Relaxed structures from a DFT study of Sn on As's site at the antiphase boundary on (110) in AlAs (F-43m)

They can include metastable forms and reference structures, such as a clean host or a free molecule. Learned potentials proposed many of the starting structures, and made any amorphous part.

A guest at one site (Al108As107Sn, charge -1), relaxed in r2SCAN:
216
Lattice="0 11.3577 0 -12.0466 0 0 0 0 36.3408" pbc="T T T"
Al -10.039 3.055 0.881
Al -6.029 3.055 0.907
Al -2.003 3.055 0.906
As -8.032 4.48 0.877
As -4.016 4.464 0.873
As 0 4.48 0.877
Al -10.039 8.747 0.903
Al -6.017 8.753 0.896
Al -2.015 8.753 0.896
As -8.031 10.164 0.879
As -4.016 10.177 0.879
As -0.001 10.164 0.879
Al -12.038 0.226 2.893
Al -8.04 0.225 2.893
Al -4.016 0.223 2.901
As -6.026 1.639 2.923
As -2.005 1.639 2.923
As -10.039 1.655 2.885
Al -8.015 5.928 2.869
Al -4.016 5.887 2.873
Al -0.017 5.928 2.869
As -10.039 7.324 2.909
As -6.001 7.322 2.891
As -2.031 7.322 2.891
As -8.015 4.528 4.845
As -0.017 4.528 4.845
As -8.007 10.126 4.85
Al -10.039 3.135 4.883
Al -6.034 3.089 4.932
Al -1.998 3.089 4.932
As -4.016 4.483 4.87
Al -6.014 8.735 4.92
Al -2.017 8.735 4.92
Al -10.039 8.76 4.929
As -0.024 10.126 4.85
As -4.016 10.156 4.887
Sn -10.04 1.509 6.911
As -5.989 1.546 6.885
As -2.044 1.546 6.884
As -10.039 7.22 6.89
As -6.024 7.205 6.902
As -2.007 7.205 6.901
Al -7.926 0.013 6.976
Al -0.107 0.014 6.976
Al -4.016 0.092 6.994
Al -12.039 5.745 6.989
Al -8.039 5.745 6.989
Al -4.016 5.749 6.986
Al -12.02 4.172 8.998
Al -8.057 4.173 8.999
Al -4.016 4.153 8.968
As -10.04 8.406 9.049
Al -7.982 9.816 8.957
Al -4.016 9.835 8.965
Al -0.051 9.816 8.957
As -6.034 2.711 9.052
As -1.997 2.711 9.052
As -5.997 8.346 9.087
As -2.036 8.346 9.087
As -10.039 2.77 9.208
Al -6.031 1.171 11.007
Al -2 1.171 11.007
Al -6.001 6.838 11.049
Al -2.031 6.838 11.049
Al -10.04 6.865 11.011
Al -10.039 1.206 11.063
As -4.016 5.414 11.091
As -8.018 5.473 11.094
As -0.014 5.473 11.094
As -12.038 11.128 11.06
As -8.04 11.128 11.06
As -4.016 11.131 11.069
As -6.032 2.608 13.029
As -2 2.608 13.029
As -10.039 8.303 13.028
As -6.017 8.307 13.04
As -2.015 8.307 13.04
Al -8.031 9.721 13.05
Al -0.001 9.721 13.05
As -10.039 2.616 13.088
Al -12.043 4.037 13.066
Al -8.036 4.037 13.066
Al -4.016 4.01 13.073
Al -4.016 9.727 13.064
Al -6.03 1.198 15.045
Al -2.002 1.198 15.045
Al -10.039 6.881 15.04
Al -6.022 6.88 15.046
Al -2.01 6.88 15.046
Al -10.039 1.198 15.078
As -8.03 5.463 15.07
As -4.016 5.456 15.064
As -0.002 5.463 15.07
As -8.033 11.133 15.068
As -4.016 11.147 15.07
As 0.001 11.133 15.068
As -10.039 2.623 17.089
As -6.025 2.621 17.065
As -2.007 2.621 17.065
Al -8.032 4.044 17.064
Al -4.016 4.041 17.06
Al 0 4.044 17.064
As -10.039 8.297 17.065
As -6.021 8.298 17.069
As -2.011 8.298 17.069
Al -8.031 9.716 17.06
Al -4.016 9.722 17.06
Al -0.001 9.716 17.06
Al -10.039 1.201 19.088
Al -6.025 1.203 19.074
Al -2.007 1.203 19.074
As -8.031 5.464 19.068
As -4.016 5.461 19.065
As -0.001 5.464 19.068
Al -10.039 6.881 19.076
Al -6.023 6.881 19.077
Al -2.01 6.881 19.077
As -8.032 11.14 19.065
As -4.016 11.143 19.065
As -0.001 11.14 19.065
As -10.039 2.624 21.106
As -6.024 2.623 21.098
As -2.008 2.623 21.098
Al -8.031 4.041 21.061
Al -4.016 4.04 21.059
Al -0.001 4.041 21.061
As -10.039 8.303 21.098
As -6.023 8.303 21.099
As -2.009 8.303 21.099
Al -8.031 9.719 21.059
Al -4.016 9.721 21.059
Al -0.001 9.719 21.059
Al -10.04 1.182 23.103
Al -6.024 1.183 23.099
Al -2.008 1.183 23.099
As -8.031 5.457 23.053
As -4.016 5.456 23.052
As -0.001 5.457 23.053
Al -10.039 6.862 23.099
Al -6.023 6.862 23.1
Al -2.009 6.862 23.1
As -8.032 11.135 23.053
As -4.016 11.136 23.053
As -0.001 11.135 23.053
As -10.04 2.716 25.062
As -6.024 2.716 25.062
As -2.008 2.716 25.062
As -10.04 8.395 25.062
As -6.023 8.395 25.062
As -2.009 8.395 25.062
Al -8.032 4.177 25.154
Al -4.016 4.177 25.154
Al -0.001 4.177 25.154
Al -8.031 9.855 25.154
Al -4.016 9.856 25.154
Al -0.001 9.855 25.154
Al -8.032 0.085 27.134
Al -4.016 0.085 27.135
Al -0.001 0.085 27.134
Al -8.031 5.764 27.134
Al -4.016 5.763 27.135
Al -0.001 5.764 27.134
As -10.039 1.546 27.225
As -6.024 1.545 27.226
As -2.008 1.545 27.226
As -10.039 7.224 27.225
As -6.023 7.224 27.226
As -2.009 7.224 27.226
Al -10.039 3.08 29.185
Al -6.024 3.079 29.189
Al -2.008 3.079 29.189
As -8.031 4.485 29.234
As -4.016 4.484 29.235
As -0.001 4.485 29.234
Al -10.039 8.758 29.189
Al -6.023 8.758 29.188
Al -2.009 8.758 29.188
As -8.031 10.163 29.234
As -4.016 10.165 29.235
As -0.001 10.163 29.234
Al -8.031 0.221 31.228
Al -4.016 0.222 31.23
Al -0.001 0.221 31.228
As -10.039 1.638 31.182
As -6.024 1.639 31.19
As -2.008 1.639 31.19
Al -8.031 5.902 31.227
Al -4.016 5.899 31.229
Al -0.001 5.902 31.227
As -10.039 7.317 31.188
As -6.023 7.318 31.188
As -2.009 7.318 31.188
Al -10.039 3.062 33.2
Al -6.025 3.062 33.213
Al -2.007 3.062 33.213
As -8.032 4.481 33.22
As -4.016 4.479 33.222
As 0 4.481 33.22
Al -10.039 8.736 33.213
Al -6.022 8.738 33.212
Al -2.01 8.738 33.212
As -8.031 10.155 33.22
As -4.016 10.159 33.224
As -0.001 10.155 33.22
Al -12.045 0.22 35.224
Al -8.033 0.22 35.224
Al -4.016 0.23 35.225
As -10.039 1.641 35.2
As -6.028 1.643 35.22
As -2.004 1.643 35.22
Al -8.03 5.9 35.228
Al -4.016 5.898 35.23
Al -0.002 5.9 35.228
As -10.039 7.321 35.223
As -6.022 7.322 35.221
As -2.01 7.322 35.221

A guest at one site (Al108As107Sn, charge -1), relaxed in r2SCAN:
216
Lattice="0 11.3577 0 -12.0466 0 0 0 0 36.3408" pbc="T T T"
As -0.001 4.482 0.834
Al -10.046 3.056 0.914
Al -6.024 3.057 0.912
Al -2.002 3.056 0.914
As -8.035 4.473 0.888
As -4.013 4.473 0.888
Al -6.024 8.715 0.892
Al -10.023 8.759 0.884
Al -2.025 8.759 0.884
As -8.008 10.153 0.853
As -4.04 10.153 0.854
As -0.001 10.157 0.877
Al -0.001 5.955 2.81
Al -8.021 0.194 2.868
Al -4.027 0.194 2.869
Al 0 0.221 2.888
As -10.012 1.598 2.902
As -6.024 1.626 2.92
As -2.035 1.599 2.903
Al -8.043 5.899 2.893
Al -4.005 5.899 2.893
As -6.024 7.306 2.917
As -10.021 7.355 2.882
As -2.027 7.355 2.882
Al -9.97 3.011 4.944
Al -2.079 3.012 4.944
Al -6.025 3.089 4.921
As -8.007 4.474 4.877
As -4.042 4.474 4.877
Sn -0.001 4.495 4.903
Al -10.041 8.744 4.929
Al -6.024 8.742 4.932
Al -2.007 8.744 4.929
As -8.027 10.151 4.88
As -4.02 10.151 4.88
As 0 10.154 4.878
As -10.003 1.478 6.917
As -6.024 1.541 6.887
As -2.045 1.478 6.917
As -10.039 7.249 6.935
As -6.023 7.201 6.902
As -2.007 7.249 6.935
Al -8 0.044 7.004
Al -4.049 0.044 7.004
Al -0.001 0.068 6.986
Al -8.049 5.757 6.976
Al -3.998 5.757 6.976
Al 0 5.842 7.089
Al -8.04 4.166 8.957
Al -4.007 4.166 8.957
Al 0 4.193 8.989
Al -7.997 9.844 8.996
Al -4.051 9.844 8.997
Al -0.001 9.855 8.98
As -10.044 2.704 9.053
As -6.023 2.715 9.054
As -2.003 2.705 9.053
As -10.017 8.429 9.097
As -6.024 8.352 9.081
As -2.032 8.428 9.097
Al -10.039 1.19 11.02
Al -6.024 1.199 11.027
Al -2.008 1.19 11.02
Al -6.024 6.831 11.03
Al -10.041 6.864 11.024
Al -2.007 6.864 11.024
As -8.041 5.443 11.074
As -4.007 5.443 11.074
As -0.001 5.452 11.111
As -8.024 11.15 11.087
As 0 11.145 11.083
As -4.023 11.15 11.087
As -10.042 2.622 13.04
As -6.024 2.634 13.04
As -2.006 2.622 13.041
As -10.038 8.305 13.038
As -6.024 8.298 13.028
As -2.009 8.305 13.038
Al -8.038 4.041 13.066
Al -4.01 4.041 13.066
Al -0.001 4.044 13.089
Al -8.03 9.722 13.063
Al -4.018 9.722 13.063
Al 0 9.723 13.063
Al -10.039 1.202 15.049
Al -6.024 1.206 15.046
Al -2.009 1.202 15.049
Al -6.024 6.885 15.045
As -8.033 5.468 15.068
As -4.015 5.468 15.068
As 0 5.47 15.086
Al -10.039 6.888 15.051
Al -2.008 6.888 15.051
As -8.029 11.143 15.069
As -4.018 11.143 15.069
As 0 11.142 15.07
As -10.039 2.624 17.068
As -6.024 2.626 17.066
As -2.009 2.624 17.068
Al -8.032 4.047 17.061
Al -4.015 4.047 17.061
Al 0 4.045 17.072
As -10.039 8.306 17.071
As -6.024 8.303 17.067
As -2.009 8.306 17.071
Al -8.03 9.725 17.064
Al -4.017 9.725 17.064
Al 0 9.725 17.064
Al -10.039 1.206 19.078
Al -6.024 1.208 19.077
Al -2.009 1.206 19.078
As -8.032 5.466 19.065
As -4.016 5.466 19.065
As 0 5.467 19.071
Al -10.039 6.885 19.079
Al -6.024 6.884 19.076
Al -2.009 6.885 19.079
As -8.031 11.146 19.066
As -4.017 11.146 19.066
As 0 11.146 19.066
As -10.039 2.626 21.098
As -6.024 2.627 21.098
As -2.009 2.626 21.098
Al -8.032 4.044 21.06
Al -4.016 4.044 21.06
Al -0.001 4.043 21.062
As -10.039 8.306 21.098
As -6.024 8.304 21.097
As -2.009 8.306 21.098
Al -8.031 9.722 21.06
Al -4.017 9.722 21.06
Al -0.001 9.723 21.06
Al -10.039 1.184 23.1
Al -6.024 1.185 23.099
Al -2.009 1.184 23.1
As -8.032 5.458 23.052
As -4.016 5.458 23.052
As -0.001 5.459 23.052
Al -10.039 6.864 23.1
Al -6.024 6.863 23.099
Al -2.009 6.864 23.1
As -8.031 11.137 23.052
As -4.017 11.137 23.052
As -0.001 11.137 23.052
As -10.039 2.716 25.06
As -6.024 2.717 25.06
As -2.008 2.716 25.06
As -10.039 8.396 25.06
As -6.024 8.394 25.061
As -2.009 8.396 25.06
Al -8.032 4.177 25.153
Al -4.016 4.177 25.153
Al -0.001 4.176 25.151
Al -8.031 9.856 25.153
Al -4.017 9.856 25.153
Al -0.001 9.856 25.153
Al -8.031 0.084 27.133
Al -4.017 0.084 27.133
Al -0.001 0.084 27.134
Al -8.032 5.762 27.135
Al -4.015 5.762 27.135
Al -0.001 5.764 27.127
As -10.039 1.543 27.223
As -6.024 1.545 27.224
As -2.009 1.544 27.223
As -10.039 7.224 27.222
As -6.024 7.222 27.224
As -2.008 7.224 27.222
Al -10.039 3.076 29.188
Al -6.024 3.078 29.189
Al -2.009 3.076 29.188
As -8.032 4.483 29.234
As -4.016 4.483 29.234
As -0.001 4.481 29.221
Al -10.039 8.758 29.186
Al -6.024 8.754 29.189
Al -2.009 8.758 29.186
As -8.03 10.161 29.231
As -4.018 10.161 29.231
As -0.001 10.161 29.232
Al -8.03 0.217 31.227
Al -4.018 0.218 31.227
Al -0.001 0.216 31.23
As -10.039 1.632 31.185
As -6.024 1.637 31.187
As -2.009 1.632 31.185
Al -8.033 5.899 31.229
Al -4.014 5.899 31.229
Al -0.001 5.899 31.211
As -10.04 7.317 31.183
As -6.024 7.314 31.188
As -2.008 7.317 31.183
Al -10.041 3.054 33.21
Al -6.024 3.065 33.208
Al -2.007 3.054 33.21
As -8.036 4.475 33.219
As -4.012 4.475 33.219
As -0.001 4.472 33.191
Al -10.038 8.736 33.211
Al -6.024 8.733 33.215
Al -2.009 8.736 33.211
As -8.03 10.155 33.219
As -4.018 10.155 33.219
As -0.001 10.155 33.223
Al -8.025 0.229 35.218
Al -4.023 0.229 35.218
Al -0.001 0.222 35.229
As -10.038 1.641 35.221
As -2.009 1.641 35.221
As -6.024 1.654 35.216
Al -8.038 5.889 35.23
Al -4.01 5.889 35.23
Al -0.001 5.888 35.194
As -10.041 7.316 35.214
As -6.024 7.299 35.213
As -2.007 7.316 35.214

A guest at one site (Al108As107Sn, charge -1), relaxed in r2SCAN:
216
Lattice="0 11.3577 0 -12.0466 0 0 0 0 36.3408" pbc="T T T"
Al -10.039 3.11 0.845
Al -6.035 3.055 0.913
Al -1.997 3.055 0.913
As -8.013 4.513 0.856
As -4.016 4.462 0.882
As -0.019 4.513 0.856
Al -10.039 8.735 0.901
Al -6.006 8.709 0.879
Al -2.026 8.709 0.879
As -8.001 10.107 0.862
As -4.016 10.15 0.887
As -0.031 10.107 0.863
Al -7.956 0.142 2.891
Al -0.076 0.143 2.89
Al -4.016 0.225 2.892
Sn -10.039 1.618 2.947
As -6 1.624 2.925
As -2.032 1.624 2.925
Al -8.027 5.901 2.882
Al -4.016 5.886 2.884
Al -0.005 5.901 2.882
As -10.039 7.314 2.92
As -6.013 7.311 2.916
As -2.018 7.311 2.916
Al -6.034 3.078 4.921
Al -1.998 3.078 4.921
As -8.005 4.534 4.91
As -4.016 4.474 4.883
As -0.027 4.534 4.91
Al -10.039 8.755 4.929
As -7.996 10.107 4.908
As -4.016 10.146 4.883
As -0.036 10.107 4.907
Al -10.039 3.162 5.004
Al -6.006 8.717 4.953
Al -2.025 8.717 4.953
As -6.028 1.538 6.89
As -2.004 1.538 6.89
As -10.039 1.588 6.917
As -10.039 7.222 6.905
As -6.005 7.205 6.934
As -2.027 7.205 6.934
Al -12.03 0.092 6.968
Al -8.048 0.092 6.968
Al -4.016 0.081 6.975
Al -4.016 5.73 6.999
Al -8.022 5.777 7.009
Al -0.011 5.777 7.009
Al -4.016 4.148 8.973
Al -12.034 4.166 8.977
Al -8.044 4.166 8.977
Al -12.042 9.868 8.96
Al -8.037 9.868 8.96
Al -4.016 9.869 8.973
As -10.039 2.7 9.115
As -6.033 2.704 9.061
As -1.999 2.704 9.061
As -10.039 8.4 9.066
As -6.02 8.412 9.076
As -2.011 8.412 9.076
Al -6.029 1.181 11.022
Al -2.002 1.181 11.022
Al -10.039 6.863 11.02
Al -6.022 6.868 11.023
Al -2.01 6.868 11.023
Al -10.039 1.179 11.054
As -8.028 5.461 11.079
As -4.016 5.457 11.068
As -0.004 5.461 11.079
As -8.033 11.13 11.082
As -4.016 11.143 11.082
As 0.001 11.13 11.083
As -6.025 2.627 13.031
As -2.007 2.627 13.031
As -10.039 8.301 13.035
As -6.021 8.302 13.038
As -2.011 8.302 13.038
As -10.039 2.629 13.053
Al -8.031 4.046 13.065
Al -4.016 4.045 13.058
Al -0.001 4.046 13.065
Al -8.03 9.717 13.066
Al -4.016 9.723 13.065
Al -0.002 9.717 13.066
Al -6.024 1.207 15.044
Al -2.007 1.207 15.044
Al -10.039 6.884 15.048
Al -6.022 6.884 15.049
Al -2.01 6.884 15.049
Al -10.039 1.206 15.057
As -8.031 5.467 15.069
As -4.016 5.463 15.065
As -0.001 5.467 15.069
As -8.031 11.144 15.067
As -4.016 11.147 15.066
As -0.001 11.144 15.067
As -10.039 2.625 17.073
As -6.024 2.624 17.064
As -2.008 2.624 17.064
Al -8.031 4.046 17.063
Al -4.016 4.044 17.061
Al -0.001 4.046 17.063
As -10.039 8.304 17.065
As -6.023 8.304 17.066
As -2.009 8.304 17.066
Al -8.031 9.725 17.062
Al -4.016 9.726 17.061
Al -0.001 9.725 17.062
Al -10.039 1.205 19.08
Al -6.024 1.206 19.076
Al -2.008 1.206 19.076
As -8.031 5.467 19.064
As -4.016 5.465 19.062
As -0.001 5.467 19.064
Al -10.039 6.885 19.076
Al -6.023 6.885 19.077
Al -2.009 6.885 19.077
As -8.031 11.144 19.064
As -4.016 11.146 19.063
As -0.001 11.144 19.064
As -10.039 2.626 21.097
As -6.024 2.626 21.095
As -2.008 2.626 21.095
Al -8.031 4.043 21.059
Al -4.016 4.043 21.059
Al -0.001 4.043 21.059
As -10.039 8.304 21.096
As -6.023 8.304 21.096
As -2.009 8.304 21.096
Al -8.031 9.721 21.059
Al -4.016 9.722 21.059
Al -0.001 9.721 21.059
As -8.031 5.458 23.05
As -0.001 5.458 23.05
As -8.031 11.135 23.05
As -4.016 11.136 23.05
As -0.001 11.135 23.05
Al -10.039 1.183 23.097
Al -6.024 1.183 23.099
Al -2.008 1.184 23.099
As -4.016 5.456 23.05
Al -10.039 6.863 23.099
Al -6.023 6.862 23.099
Al -2.009 6.862 23.099
As -10.039 2.715 25.054
As -6.024 2.715 25.06
As -2.008 2.715 25.06
As -10.039 8.395 25.059
As -6.023 8.395 25.058
As -2.009 8.395 25.058
Al -8.032 4.175 25.151
Al -4.016 4.174 25.153
Al 0 4.175 25.152
Al -8.031 9.855 25.153
Al -4.016 9.856 25.153
Al -0.001 9.855 25.153
Al -8.032 0.082 27.134
Al -4.016 0.083 27.135
Al 0 0.082 27.134
Al -8.031 5.762 27.132
Al -4.016 5.76 27.134
Al -0.001 5.762 27.132
As -10.039 1.544 27.216
As -6.024 1.543 27.224
As -2.008 1.543 27.224
As -10.039 7.221 27.222
As -6.023 7.221 27.22
As -2.009 7.222 27.22
Al -10.039 3.079 29.176
Al -6.026 3.078 29.19
Al -2.006 3.078 29.19
As -8.032 4.485 29.229
As -4.016 4.481 29.232
As 0 4.485 29.229
Al -10.039 8.752 29.19
Al -6.022 8.754 29.187
Al -2.01 8.754 29.187
As -8.031 10.156 29.23
As -4.016 10.161 29.232
As -0.001 10.156 29.23
Al -12.045 0.214 31.226
Al -8.033 0.214 31.226
Al -4.016 0.226 31.225
As -10.039 1.631 31.161
As -6.028 1.634 31.184
As -2.004 1.634 31.184
Al -8.03 5.897 31.229
Al -4.016 5.893 31.231
Al -0.001 5.897 31.229
As -10.039 7.314 31.189
As -6.021 7.314 31.184
As -2.01 7.314 31.184
Al -10.039 3.046 33.186
Al -6.031 3.048 33.215
Al -2.001 3.048 33.215
As -12.045 4.472 33.217
As -8.033 4.472 33.217
As -4.016 4.453 33.211
Al -10.039 8.739 33.214
Al -6.017 8.746 33.203
Al -2.015 8.746 33.203
As -8.03 10.156 33.222
As -4.016 10.17 33.218
As -0.002 10.156 33.222
Al -12.04 0.214 35.239
Al -8.038 0.214 35.239
Al -4.016 0.219 35.237
As -10.039 1.644 35.185
As -6.028 1.635 35.229
As -2.004 1.635 35.229
Al -8.015 5.915 35.212
Al -4.016 5.869 35.214
Al -0.017 5.915 35.212
As -10.039 7.315 35.216
As -5.998 7.31 35.19
As -2.034 7.31 35.19

A guest at one site (Al108As107Sn, charge -1), relaxed in r2SCAN:
216
Lattice="0 11.3577 0 -12.0466 0 0 0 0 36.3408" pbc="T T T"
Al -9.971 2.989 0.908
Al -2.075 2.989 0.907
Al -6.023 3.068 0.904
As -8.009 4.465 0.889
As -4.038 4.465 0.889
Sn 0 4.472 0.888
Al -10.039 8.731 0.905
Al -6.023 8.725 0.904
Al -2.008 8.731 0.905
As -8.026 10.147 0.89
As -4.021 10.147 0.89
As 0 10.152 0.891
Al -8.015 0.19 2.912
Al -4.032 0.19 2.912
Al 0 0.218 2.892
As -6.023 1.629 2.924
Al -8.042 5.897 2.88
Al -4.004 5.897 2.88
As -6.023 7.303 2.928
As -10.009 1.588 2.954
As -2.038 1.589 2.954
Al 0 5.957 2.965
As -10.02 7.354 2.961
As -2.027 7.354 2.961
Al -10.047 3.078 4.92
Al -6.023 3.079 4.92
Al -2 3.078 4.92
As -8.034 4.48 4.88
As -4.012 4.481 4.88
As 0 4.496 4.939
Al -6.023 8.724 4.944
Al -10.02 8.779 4.947
Al -2.027 8.779 4.947
As -8.002 10.155 4.919
As -4.044 10.155 4.919
As 0 10.16 4.893
As -10.038 1.546 6.898
As -2.009 1.546 6.898
As -6.023 1.558 6.906
As -10.041 7.225 6.906
As -6.023 7.195 6.91
As -2.006 7.225 6.906
Al -8.024 0.096 6.998
Al -4.023 0.096 6.998
Al 0 0.087 6.984
Al -8.042 5.752 6.983
Al -4.004 5.752 6.983
Al 0 5.762 7.027
Al -8.038 4.173 8.97
Al -4.008 4.173 8.97
Al 0 4.177 8.997
Al -8.029 9.856 8.971
Al -4.017 9.856 8.971
Al 0 9.856 8.967
As -10.041 2.71 9.068
As -6.023 2.726 9.071
As -2.005 2.71 9.068
As -10.037 8.397 9.069
As -6.023 8.39 9.062
As -2.01 8.397 9.069
Al -10.039 1.18 11.023
Al -6.023 1.186 11.022
Al -2.008 1.18 11.023
Al -10.039 6.865 11.025
Al -6.023 6.862 11.021
Al -2.008 6.865 11.025
As -8.033 5.458 11.075
As -4.014 5.458 11.075
As 0 5.46 11.097
As -8.029 11.135 11.079
As -4.018 11.135 11.079
As 0 11.133 11.077
As -10.039 2.623 13.032
As -6.023 2.626 13.032
As -2.008 2.623 13.032
As -10.038 8.305 13.035
As -6.023 8.302 13.032
As -2.009 8.305 13.035
Al -8.032 4.043 13.062
Al -4.015 4.043 13.062
Al 0 4.04 13.075
Al -8.03 9.721 13.065
Al -4.017 9.721 13.065
Al 0 9.721 13.065
Al -10.038 1.205 15.046
Al -6.023 1.207 15.046
Al -2.009 1.205 15.046
Al -10.039 6.884 15.048
Al -6.023 6.883 15.046
Al -2.008 6.884 15.048
As -8.031 5.465 15.064
As -4.015 5.465 15.064
As 0 5.466 15.071
As -8.03 11.145 15.066
As -4.017 11.145 15.066
As 0 11.145 15.065
As -10.039 2.624 17.063
As -6.023 2.625 17.063
As -2.008 2.624 17.063
Al -8.031 4.045 17.061
Al -4.015 4.045 17.061
Al 0 4.045 17.064
As -10.039 8.304 17.063
As -6.023 8.302 17.062
As -2.008 8.304 17.063
Al -8.03 9.724 17.061
Al -4.016 9.724 17.061
Al 0 9.724 17.061
Al -10.038 1.205 19.076
Al -6.023 1.206 19.076
Al -2.008 1.205 19.076
As -8.031 5.466 19.061
As -4.015 5.466 19.061
As 0 5.466 19.061
Al -10.039 6.885 19.076
Al -6.023 6.884 19.076
Al -2.008 6.885 19.076
As -8.03 11.144 19.061
As -4.016 11.144 19.061
As 0 11.144 19.061
As -10.039 2.624 21.092
As -6.023 2.626 21.093
As -2.008 2.624 21.092
Al -8.031 4.042 21.058
Al -4.015 4.042 21.058
Al 0 4.041 21.055
As -10.039 8.305 21.092
As -6.023 8.303 21.093
As -2.008 8.305 21.093
Al -8.03 9.721 21.058
Al -4.016 9.721 21.058
Al 0 9.721 21.058
As -8.032 5.456 23.048
As -4.015 5.456 23.048
As 0 5.457 23.04
As -8.03 11.136 23.047
As -4.016 11.136 23.047
As 0 11.136 23.047
Al -10.039 1.183 23.099
Al -6.023 1.185 23.099
Al -2.008 1.183 23.099
Al -10.039 6.862 23.097
Al -6.023 6.86 23.099
Al -2.008 6.862 23.097
As -10.039 2.714 25.057
As -6.023 2.717 25.057
As -2.008 2.714 25.057
Al 0 4.176 25.142
As -10.038 8.396 25.054
As -6.023 8.392 25.057
As -2.009 8.396 25.054
Al -8.029 9.854 25.15
Al -4.017 9.854 25.15
Al -8.032 4.176 25.153
Al -4.015 4.176 25.153
Al 0 9.854 25.151
Al -8.029 0.082 27.131
Al -4.018 0.082 27.131
Al 0 0.079 27.134
Al -8.033 5.763 27.134
Al -4.013 5.763 27.134
Al 0 5.767 27.113
As -10.038 1.539 27.219
As -6.023 1.545 27.221
As -2.008 1.539 27.219
As -10.039 7.226 27.218
As -6.023 7.221 27.222
As -2.007 7.226 27.218
Al -10.041 3.073 29.186
Al -6.023 3.085 29.186
Al -2.006 3.073 29.186
As -8.036 4.481 29.229
As -4.011 4.481 29.229
As 0 4.479 29.197
Al -10.037 8.757 29.189
Al -6.023 8.753 29.191
Al -2.009 8.757 29.189
As -8.028 10.162 29.229
As -4.018 10.162 29.229
As 0 10.161 29.233
Al -8.024 0.23 31.22
Al -4.023 0.23 31.22
Al 0 0.223 31.231
As -10.038 1.638 31.187
As -2.009 1.638 31.187
As -6.023 1.652 31.183
Al -8.038 5.889 31.232
Al -4.009 5.889 31.232
Al 0 5.888 31.193
As -10.04 7.313 31.18
As -6.023 7.293 31.177
As -2.006 7.313 31.18
Al -10.045 3.054 33.224
Al -6.023 3.058 33.224
Al -2.001 3.054 33.225
As -8.035 4.472 33.23
As -4.012 4.472 33.23
As 0 4.481 33.171
Al -6.023 8.71 33.2
Al -10.021 8.757 33.196
Al -2.025 8.757 33.196
As -8.005 10.149 33.193
As -4.042 10.149 33.193
As 0 10.154 33.217
Al 0 5.953 35.149
Al -8.016 0.189 35.209
Al -4.03 0.189 35.209
Al 0 0.216 35.228
As -10.008 1.591 35.205
As -6.023 1.629 35.229
As -2.038 1.591 35.205
Al -8.043 5.895 35.238
Al -4.004 5.895 35.238
As -6.023 7.306 35.224
As -10.02 7.356 35.193
As -2.026 7.356 35.193
